Relaxed structures from a DFT study of the N vacancy at the threading edge (a-type) dislocation in GaN (P63mc)

They can include metastable forms and reference structures, such as a clean host or a free molecule. Learned potentials proposed many of the starting structures, and made any amorphous part.

The defect in the dipole's cell (Ga340N339, charge +1), relaxed in r2SCAN:
679
Lattice="27.1054 0 -0.0001 1.511 27.6512 -0.0001 0 0 10.3674" pbc="T T T"
Ga 22.863 1.602 0
Ga 26.251 1.757 0.001
Ga 2.557 1.939 0
Ga 4.121 4.737 0
Ga 21.076 9.771 0.001
Ga 24.167 9.85 0.004
Ga 27.196 10.044 0.002
Ga 19.522 12.537 0.003
Ga 22.585 12.563 0.007
Ga 25.594 12.763 0.006
Ga 1.446 13.056 0.002
Ga 21.056 15.243 0.003
Ga 24.037 15.47 0.017
Ga 26.988 15.767 0.009
Ga 2.898 15.973 0.006
Ga 9.042 16.012 -0.001
Ga 5.968 16.054 0.001
Ga 22.459 18.164 0.026
Ga 16.703 18.401 0
Ga 25.351 18.484 0.018
Ga 1.284 18.686 0.013
Ga 4.382 18.797 0.006
Ga 7.505 18.816 0.001
Ga 23.324 21.11 0.03
Ga 18.528 21.269 0.04
Ga 26.562 21.344 0.018
Ga 2.679 21.494 0.007
Ga 5.898 21.561 0.002
Ga 21.094 23.679 0.017
Ga 24.571 23.921 0.019
Ga 27.964 24.112 0.009
Ga 4.204 24.25 0.003
Ga 7.505 24.29 -0.001
Ga 19.357 26.491 -0.001
Ga 22.73 26.491 0.002
Ga 26.149 26.671 0.007
Ga 2.449 26.849 0.004
Ga 5.836 26.999 -0.001
Ga 19.621 17.854 0.094
N 9.893 7.412 1.949
N 5.211 7.797 1.949
N 6.78 7.807 1.949
N 17.977 9.816 1.944
N 21.077 9.782 1.945
N 24.169 9.862 1.947
N 14.906 9.953 1.943
N 11.878 10.144 1.941
N 27.21 10.056 1.945
N 3.034 10.377 1.924
N 8.943 10.418 1.921
N 5.988 10.65 1.898
N 19.525 12.564 1.937
N 22.571 12.587 1.941
N 16.503 12.704 1.938
N 25.581 12.778 1.946
N 13.508 12.914 1.939
N 1.435 13.069 1.94
N 10.533 13.135 1.934
N 4.437 13.294 1.93
N 7.526 13.314 1.928
N 21.034 15.303 1.922
N 18.046 15.431 1.925
N 24.022 15.478 1.95
N 15.081 15.681 1.938
N 12.086 15.879 1.938
N 2.886 15.991 1.944
N 9.057 16.031 1.938
N 5.97 16.07 1.94
N 19.571 18.125 1.927
N 22.489 18.128 1.946
N 16.684 18.432 1.928
N 13.678 18.62 1.938
N 4.385 18.803 1.949
N 7.51 18.823 1.945
N 10.619 18.758 1.941
N 18.563 21.155 1.923
N 15.478 21.3 1.936
N 12.308 21.45 1.945
N 19.523 1.529 1.963
N 16.194 1.586 1.961
N 22.858 1.573 1.966
N 12.818 1.747 1.96
N 26.252 1.728 1.966
N 2.562 1.913 1.967
N 9.422 1.926 1.964
N 5.996 2.09 1.972
N 17.883 4.277 1.957
N 21.165 4.264 1.958
N 24.472 4.335 1.96
N 14.588 4.37 1.957
N 0.73 4.496 1.963
N 11.243 4.535 1.96
N 4.168 4.708 1.971
N 7.819 4.726 1.97
N 19.525 7.009 1.952
N 22.733 7.032 1.953
N 16.324 7.073 1.951
N 25.954 7.145 1.955
N 13.121 7.211 1.951
N 2.092 7.361 1.952
N 26.974 15.785 1.95
N 25.368 18.502 1.96
N 1.29 18.698 1.954
N 23.486 21.174 1.975
N 26.597 21.347 1.972
N 2.689 21.488 1.96
N 9.112 21.54 1.95
N 5.902 21.555 1.955
N 21.033 23.633 1.985
N 17.508 23.888 1.954
N 24.57 23.901 1.984
N 14.132 24.064 1.954
N 27.966 24.087 1.97
N 4.204 24.228 1.964
N 10.806 24.214 1.956
N 7.509 24.272 1.959
N 19.352 26.457 1.969
N 22.717 26.457 1.973
N 15.939 26.638 1.959
N 26.145 26.638 1.971
N 2.447 26.818 1.967
N 12.554 26.816 1.959
N 5.834 26.971 1.966
N 9.181 26.971 1.964
Ga 22.17 19.948 2.528
Ga 19.94 19.975 2.468
Ga 17.853 0.676 2.589
Ga 21.196 0.673 2.592
Ga 14.471 0.833 2.588
Ga 24.589 0.826 2.595
Ga 0.891 1.004 2.596
Ga 11.082 1.008 2.589
Ga 4.309 1.175 2.591
Ga 7.679 1.177 2.588
Ga 16.219 3.439 2.588
Ga 19.523 3.38 2.59
Ga 22.832 3.422 2.591
Ga 12.881 3.591 2.588
Ga 26.187 3.567 2.593
Ga 2.484 3.753 2.596
Ga 9.497 3.771 2.593
Ga 5.994 3.969 2.595
Ga 17.91 6.121 2.59
Ga 21.136 6.106 2.591
Ga 14.686 6.215 2.588
Ga 24.375 6.176 2.592
Ga 0.529 6.333 2.591
Ga 11.448 6.377 2.587
Ga 3.818 6.532 2.591
Ga 8.173 6.553 2.59
Ga 19.521 8.846 2.593
Ga 16.401 8.913 2.592
Ga 22.651 8.868 2.595
Ga 25.758 8.981 2.597
Ga 13.322 9.054 2.591
Ga 1.701 9.187 2.597
Ga 10.289 9.244 2.592
Ga 4.61 9.553 2.588
Ga 7.377 9.569 2.586
Ga 17.979 11.644 2.592
Ga 21.06 11.606 2.595
Ga 24.134 11.691 2.598
Ga 14.941 11.793 2.59
Ga 27.153 11.896 2.596
Ga 11.942 11.993 2.588
Ga 3.007 12.197 2.593
Ga 8.97 12.238 2.588
Ga 5.987 12.405 2.59
Ga 19.514 14.373 2.593
Ga 22.58 14.398 2.6
Ga 16.491 14.529 2.589
Ga 25.587 14.607 2.601
Ga 13.515 14.757 2.586
Ga 1.44 14.898 2.597
Ga 10.523 14.965 2.588
Ga 4.446 15.097 2.595
Ga 7.504 15.117 2.592
Ga 21.068 17.085 2.602
Ga 18.032 17.237 2.588
Ga 24.027 17.294 2.612
Ga 15.109 17.52 2.585
Ga 26.944 17.621 2.604
Ga 12.102 17.714 2.587
Ga 2.865 17.813 2.599
Ga 5.952 17.889 2.594
Ga 9.046 17.854 2.59
Ga 16.942 20.244 2.584
Ga 25.105 20.317 2.621
Ga 1.132 20.52 2.602
Ga 13.836 20.451 2.582
Ga 4.313 20.63 2.595
Ga 10.681 20.588 2.585
Ga 7.502 20.651 2.59
Ga 22.939 22.923 2.62
Ga 19.176 22.959 2.575
Ga 15.75 23.127 2.579
Ga 26.335 23.161 2.601
Ga 2.571 23.315 2.595
Ga 12.423 23.283 2.583
Ga 5.866 23.387 2.591
Ga 9.14 23.375 2.587
Ga 21.04 25.55 2.59
Ga 17.597 25.733 2.587
Ga 24.482 25.733 2.6
Ga 14.2 25.903 2.586
Ga 27.893 25.917 2.598
Ga 4.171 26.067 2.593
Ga 7.505 26.116 2.589
Ga 10.833 26.057 2.587
N 16.219 3.453 4.549
N 12.889 3.604 4.549
N 17.913 6.126 4.543
N 21.129 6.113 4.544
N 14.711 6.215 4.54
N 24.349 6.181 4.544
N 0.447 6.324 4.541
N 11.534 6.364 4.537
N 3.56 6.491 4.52
N 8.437 6.51 4.518
N 19.517 8.843 4.537
N 16.404 8.905 4.535
N 22.644 8.863 4.538
N 13.34 9.039 4.533
N 25.741 8.97 4.537
N 1.661 9.168 4.532
N 10.332 9.222 4.529
N 4.538 9.538 4.5
N 7.452 9.554 4.499
N 17.969 11.631 4.531
N 21.057 11.596 4.534
N 24.14 11.675 4.536
N 14.936 11.779 4.531
N 27.157 11.883 4.537
N 11.94 11.975 4.531
N 3.003 12.192 4.524
N 8.977 12.232 4.52
N 5.988 12.37 4.51
N 19.501 14.351 4.523
N 22.589 14.373 4.53
N 16.488 14.522 4.526
N 25.589 14.6 4.54
N 13.512 14.743 4.53
N 1.444 14.889 4.536
N 10.519 14.955 4.529
N 4.452 15.082 4.529
N 7.498 15.102 4.526
N 21.051 17.012 4.508
N 18.065 17.234 4.504
N 23.986 17.297 4.544
N 15.139 17.515 4.529
N 26.921 17.612 4.548
N 12.113 17.705 4.533
N 2.857 17.806 4.542
N 9.046 17.846 4.534
N 5.948 17.884 4.537
N 17.104 20.245 4.524
N 13.893 20.449 4.54
N 4.297 20.634 4.55
N 10.698 20.588 4.541
N 7.502 20.654 4.544
N 19.194 22.96 4.537
N 15.776 23.13 4.546
N 12.435 23.293 4.547
N 9.144 23.387 4.548
N 17.848 0.695 4.556
N 21.197 0.695 4.56
N 14.471 0.854 4.551
N 24.586 0.852 4.559
N 0.888 1.032 4.559
N 11.085 1.03 4.553
N 4.314 1.207 4.561
N 7.676 1.206 4.559
N 19.521 3.394 4.551
N 22.829 3.441 4.552
N 26.177 3.585 4.553
N 2.47 3.768 4.56
N 9.513 3.781 4.557
N 5.996 4.028 4.571
N 20.239 19.867 4.608
N 21.807 19.876 4.566
N 24.935 20.307 4.579
N 28.183 20.521 4.559
N 22.863 22.949 4.59
N 26.304 23.173 4.568
N 2.559 23.332 4.559
N 5.864 23.402 4.552
N 21.034 25.574 4.567
N 17.6 25.747 4.553
N 24.47 25.753 4.568
N 14.206 25.921 4.55
N 27.886 25.942 4.562
N 4.172 26.093 4.559
N 7.506 26.136 4.554
N 10.833 26.079 4.553
Ga 4.883 7.715 5.085
Ga 7.109 7.729 5.083
Ga 19.637 18.058 5.143
Ga 18.778 21.159 5.101
Ga 16.191 1.614 5.179
Ga 19.524 1.554 5.181
Ga 22.863 1.603 5.184
Ga 12.817 1.773 5.179
Ga 26.25 1.756 5.185
Ga 2.556 1.938 5.184
Ga 9.424 1.95 5.179
Ga 5.994 2.124 5.179
Ga 17.884 4.292 5.179
Ga 21.164 4.28 5.18
Ga 14.593 4.385 5.176
Ga 24.467 4.354 5.18
Ga 0.711 4.51 5.178
Ga 11.261 4.546 5.173
Ga 4.121 4.737 5.183
Ga 7.865 4.754 5.181
Ga 19.524 7.012 5.18
Ga 22.721 7.035 5.181
Ga 16.335 7.073 5.178
Ga 25.911 7.146 5.18
Ga 13.166 7.207 5.175
Ga 1.945 7.353 5.179
Ga 10.041 7.4 5.176
Ga 17.974 9.803 5.182
Ga 21.075 9.771 5.185
Ga 14.909 9.939 5.18
Ga 24.167 9.851 5.187
Ga 27.195 10.046 5.186
Ga 11.893 10.127 5.18
Ga 3.012 10.375 5.179
Ga 8.966 10.414 5.176
Ga 5.989 10.573 5.165
Ga 19.52 12.538 5.185
Ga 22.583 12.564 5.19
Ga 16.492 12.684 5.18
Ga 25.59 12.767 5.19
Ga 13.497 12.891 5.179
Ga 1.444 13.058 5.186
Ga 10.523 13.121 5.179
Ga 4.451 13.265 5.183
Ga 7.512 13.285 5.18
Ga 21.042 15.249 5.195
Ga 18.046 15.405 5.182
Ga 24.023 15.471 5.197
Ga 15.07 15.657 5.178
Ga 26.983 15.77 5.194
Ga 12.073 15.859 5.18
Ga 2.896 15.974 5.19
Ga 9.042 16.013 5.183
Ga 5.967 16.055 5.185
Ga 22.422 18.127 5.223
Ga 16.716 18.408 5.179
Ga 25.333 18.48 5.214
Ga 13.687 18.603 5.179
Ga 1.273 18.684 5.198
Ga 10.616 18.746 5.182
Ga 4.377 18.796 5.19
Ga 7.503 18.816 5.185
Ga 23.207 21.124 5.244
Ga 15.546 21.295 5.173
Ga 26.508 21.337 5.199
Ga 2.659 21.491 5.191
Ga 9.111 21.544 5.181
Ga 12.324 21.451 5.177
Ga 5.892 21.56 5.185
Ga 21.053 23.703 5.196
Ga 17.511 23.914 5.179
Ga 24.557 23.915 5.203
Ga 14.131 24.085 5.176
Ga 27.956 24.104 5.193
Ga 4.2 24.247 5.187
Ga 10.801 24.232 5.179
Ga 7.504 24.288 5.183
Ga 19.35 26.495 5.18
Ga 22.727 26.495 5.188
Ga 15.934 26.671 5.18
Ga 26.146 26.668 5.191
Ga 2.446 26.846 5.188
Ga 12.548 26.844 5.179
Ga 5.835 26.997 5.183
Ga 9.173 26.996 5.18
N 19.523 1.528 7.147
N 16.194 1.586 7.145
N 22.857 1.571 7.15
N 12.818 1.747 7.144
N 26.251 1.726 7.149
N 9.422 1.926 7.147
N 17.883 4.277 7.141
N 21.165 4.263 7.142
N 24.472 4.334 7.144
N 14.588 4.37 7.141
N 0.73 4.496 7.147
N 11.243 4.535 7.143
N 19.525 7.009 7.136
N 22.733 7.031 7.137
N 16.324 7.073 7.135
N 25.954 7.145 7.138
N 13.121 7.211 7.135
N 2.092 7.361 7.136
N 9.893 7.412 7.133
N 5.211 7.796 7.133
N 6.78 7.807 7.133
N 17.977 9.816 7.127
N 21.077 9.781 7.129
N 24.169 9.861 7.13
N 14.906 9.953 7.127
N 11.878 10.144 7.125
N 27.209 10.056 7.128
N 3.034 10.377 7.107
N 8.942 10.418 7.104
N 5.988 10.65 7.082
N 19.525 12.562 7.121
N 22.572 12.586 7.125
N 16.502 12.703 7.121
N 25.58 12.78 7.129
N 13.508 12.914 7.123
N 1.434 13.069 7.124
N 10.532 13.135 7.118
N 4.437 13.294 7.113
N 7.526 13.314 7.111
N 21.034 15.296 7.116
N 18.044 15.43 7.115
N 24.019 15.481 7.128
N 15.08 15.683 7.121
N 26.973 15.786 7.134
N 12.085 15.879 7.121
N 2.885 15.992 7.127
N 9.056 16.032 7.121
N 5.969 16.07 7.124
N 19.567 18.104 7.067
N 22.474 18.148 7.135
N 16.686 18.436 7.116
N 25.36 18.499 7.147
N 13.679 18.62 7.121
N 1.285 18.697 7.138
N 4.383 18.803 7.132
N 7.509 18.822 7.129
N 10.619 18.758 7.125
N 18.567 21.163 7.055
N 15.485 21.299 7.124
N 26.582 21.345 7.144
N 12.309 21.45 7.129
N 2.683 21.487 7.142
N 9.112 21.54 7.134
N 5.9 21.554 7.138
N 17.508 23.886 7.146
N 14.132 24.064 7.138
N 4.203 24.227 7.147
N 10.806 24.214 7.14
N 7.508 24.272 7.143
N 15.939 26.638 7.144
N 12.553 26.816 7.143
N 5.833 26.971 7.15
N 9.18 26.971 7.147
N 2.561 1.912 7.151
N 5.996 2.089 7.156
N 4.168 4.708 7.155
N 7.819 4.726 7.153
Ga 19.997 19.973 7.25
N 23.419 21.146 7.17
N 21.019 23.626 7.173
N 24.565 23.893 7.165
N 27.964 24.084 7.153
N 19.352 26.457 7.152
N 22.714 26.452 7.159
N 26.143 26.635 7.154
N 2.446 26.817 7.15
Ga 18.051 17.247 7.746
Ga 16.979 20.258 7.726
Ga 19.161 22.916 7.745
Ga 17.853 0.675 7.772
Ga 21.195 0.669 7.776
Ga 14.471 0.833 7.77
Ga 24.588 0.824 7.779
Ga 0.891 1.004 7.779
Ga 11.083 1.008 7.772
Ga 4.309 1.175 7.774
Ga 7.679 1.177 7.772
Ga 16.219 3.438 7.772
Ga 19.523 3.38 7.774
Ga 22.832 3.421 7.775
Ga 12.881 3.591 7.771
Ga 26.187 3.566 7.776
Ga 2.483 3.753 7.78
Ga 9.497 3.771 7.776
Ga 5.994 3.969 7.779
Ga 17.91 6.121 7.773
Ga 21.136 6.106 7.775
Ga 14.686 6.215 7.771
Ga 24.375 6.176 7.775
Ga 0.529 6.333 7.775
Ga 11.448 6.377 7.77
Ga 3.818 6.532 7.775
Ga 8.173 6.553 7.773
Ga 19.521 8.846 7.776
Ga 16.401 8.913 7.775
Ga 22.651 8.867 7.779
Ga 25.758 8.981 7.78
Ga 13.322 9.053 7.774
Ga 1.7 9.187 7.78
Ga 10.289 9.244 7.776
Ga 4.61 9.553 7.772
Ga 7.376 9.569 7.77
Ga 17.978 11.643 7.775
Ga 21.06 11.606 7.778
Ga 24.134 11.69 7.781
Ga 14.941 11.792 7.772
Ga 27.152 11.897 7.779
Ga 11.941 11.993 7.771
Ga 3.007 12.197 7.776
Ga 8.97 12.238 7.772
Ga 5.986 12.405 7.774
Ga 19.512 14.371 7.773
Ga 22.582 14.398 7.779
Ga 16.49 14.53 7.764
Ga 25.584 14.61 7.784
Ga 13.515 14.758 7.768
Ga 1.439 14.899 7.781
Ga 10.523 14.965 7.771
Ga 4.446 15.097 7.779
Ga 7.504 15.117 7.775
Ga 21.036 17.093 7.754
Ga 24.012 17.295 7.8
Ga 15.114 17.524 7.764
Ga 26.94 17.621 7.791
Ga 12.103 17.714 7.769
Ga 2.863 17.813 7.783
Ga 5.951 17.89 7.777
Ga 9.046 17.854 7.773
Ga 25.089 20.318 7.797
Ga 1.125 20.521 7.782
Ga 13.843 20.451 7.755
Ga 4.311 20.63 7.777
Ga 10.682 20.588 7.767
Ga 7.501 20.651 7.772
Ga 22.932 22.92 7.808
Ga 15.752 23.126 7.753
Ga 26.333 23.158 7.786
Ga 2.57 23.315 7.779
Ga 12.424 23.283 7.764
Ga 5.866 23.387 7.774
Ga 9.14 23.375 7.77
Ga 21.033 25.54 7.775
Ga 17.598 25.729 7.76
Ga 24.48 25.728 7.783
Ga 14.201 25.903 7.767
Ga 27.892 25.915 7.781
Ga 4.171 26.067 7.776
Ga 7.505 26.115 7.773
Ga 10.833 26.057 7.77
Ga 22.15 19.925 7.927
N 17.85 0.69 9.74
N 21.196 0.691 9.743
N 14.472 0.855 9.734
N 24.587 0.854 9.742
N 0.889 1.034 9.742
N 11.085 1.031 9.736
N 4.314 1.208 9.745
N 7.676 1.207 9.743
N 19.521 3.393 9.735
N 22.829 3.44 9.736
N 16.22 3.452 9.733
N 12.89 3.604 9.732
N 26.178 3.586 9.737
N 2.47 3.768 9.744
N 9.513 3.781 9.741
N 17.914 6.126 9.726
N 21.129 6.113 9.728
N 14.711 6.215 9.724
N 24.348 6.181 9.728
N 0.447 6.324 9.724
N 11.534 6.364 9.721
N 3.561 6.491 9.704
N 8.437 6.51 9.702
N 19.517 8.843 9.721
N 16.404 8.905 9.719
N 22.644 8.863 9.722
N 13.34 9.038 9.716
N 25.741 8.969 9.721
N 1.662 9.166 9.716
N 10.332 9.221 9.712
N 4.538 9.538 9.684
N 7.452 9.553 9.682
N 17.97 11.633 9.714
N 21.058 11.598 9.717
N 24.141 11.675 9.719
N 14.933 11.777 9.714
N 27.159 11.879 9.72
N 11.939 11.974 9.715
N 3.004 12.191 9.708
N 8.977 12.232 9.704
N 5.988 12.369 9.694
N 19.505 14.355 9.707
N 22.598 14.376 9.712
N 16.476 14.515 9.705
N 25.597 14.592 9.723
N 13.509 14.742 9.713
N 1.448 14.886 9.72
N 10.518 14.954 9.712
N 4.454 15.08 9.713
N 7.498 15.101 9.71
N 21.061 17.041 9.679
N 18.057 17.234 9.685
N 24.01 17.277 9.727
N 15.135 17.513 9.711
N 26.938 17.607 9.732
N 12.111 17.703 9.716
N 2.865 17.804 9.725
N 9.046 17.845 9.718
N 5.951 17.883 9.72
N 17.08 20.238 9.698
N 25.051 20.317 9.749
N 13.877 20.443 9.717
N 28.22 20.523 9.739
N 4.309 20.634 9.732
N 10.695 20.587 9.724
N 7.505 20.654 9.727
N 19.192 22.905 9.726
N 15.769 23.127 9.729
N 2.567 23.335 9.742
N 12.433 23.293 9.73
N 5.867 23.403 9.736
N 9.144 23.387 9.732
N 17.603 25.752 9.731
N 24.477 25.758 9.75
N 14.205 25.922 9.733
N 27.891 25.947 9.745
N 4.174 26.096 9.742
N 7.507 26.137 9.738
N 10.833 26.08 9.736
N 5.997 4.029 9.755
N 22.015 19.889 9.823
N 22.901 22.955 9.774
N 26.321 23.18 9.754
N 21.033 25.554 9.753
Ga 4.883 7.714 10.268
Ga 7.109 7.728 10.267
Ga 5.989 10.573 10.349
Ga 16.192 1.613 10.363
Ga 19.525 1.553 10.365
Ga 12.817 1.774 10.362
Ga 9.424 1.95 10.363
Ga 5.995 2.125 10.363
Ga 17.884 4.291 10.362
Ga 21.164 4.279 10.364
Ga 14.593 4.384 10.36
Ga 24.467 4.353 10.364
Ga 0.711 4.511 10.362
Ga 11.261 4.546 10.357
Ga 7.865 4.754 10.365
Ga 19.524 7.012 10.364
Ga 22.721 7.035 10.365
Ga 16.335 7.073 10.361
Ga 25.911 7.146 10.363
Ga 13.166 7.207 10.358
Ga 1.946 7.352 10.363
Ga 10.041 7.4 10.359
Ga 17.974 9.803 10.366
Ga 14.908 9.937 10.364
Ga 11.893 10.127 10.363
Ga 3.013 10.374 10.363
Ga 8.966 10.413 10.359
Ga 16.488 12.676 10.365
Ga 13.495 12.889 10.362
Ga 10.522 13.12 10.363
Ga 4.452 13.264 10.366
Ga 7.512 13.284 10.364
Ga 18.029 15.373 10.364
Ga 15.063 15.655 10.362
Ga 12.07 15.858 10.364
Ga 13.681 18.598 10.364
Ga 10.614 18.745 10.366
Ga 15.494 21.301 10.357
Ga 9.111 21.545 10.365
Ga 12.313 21.452 10.361
Ga 17.482 23.944 10.363
Ga 14.122 24.09 10.362
Ga 10.8 24.234 10.363
Ga 15.93 26.676 10.364
Ga 12.547 26.846 10.363
Ga 9.173 26.997 10.364
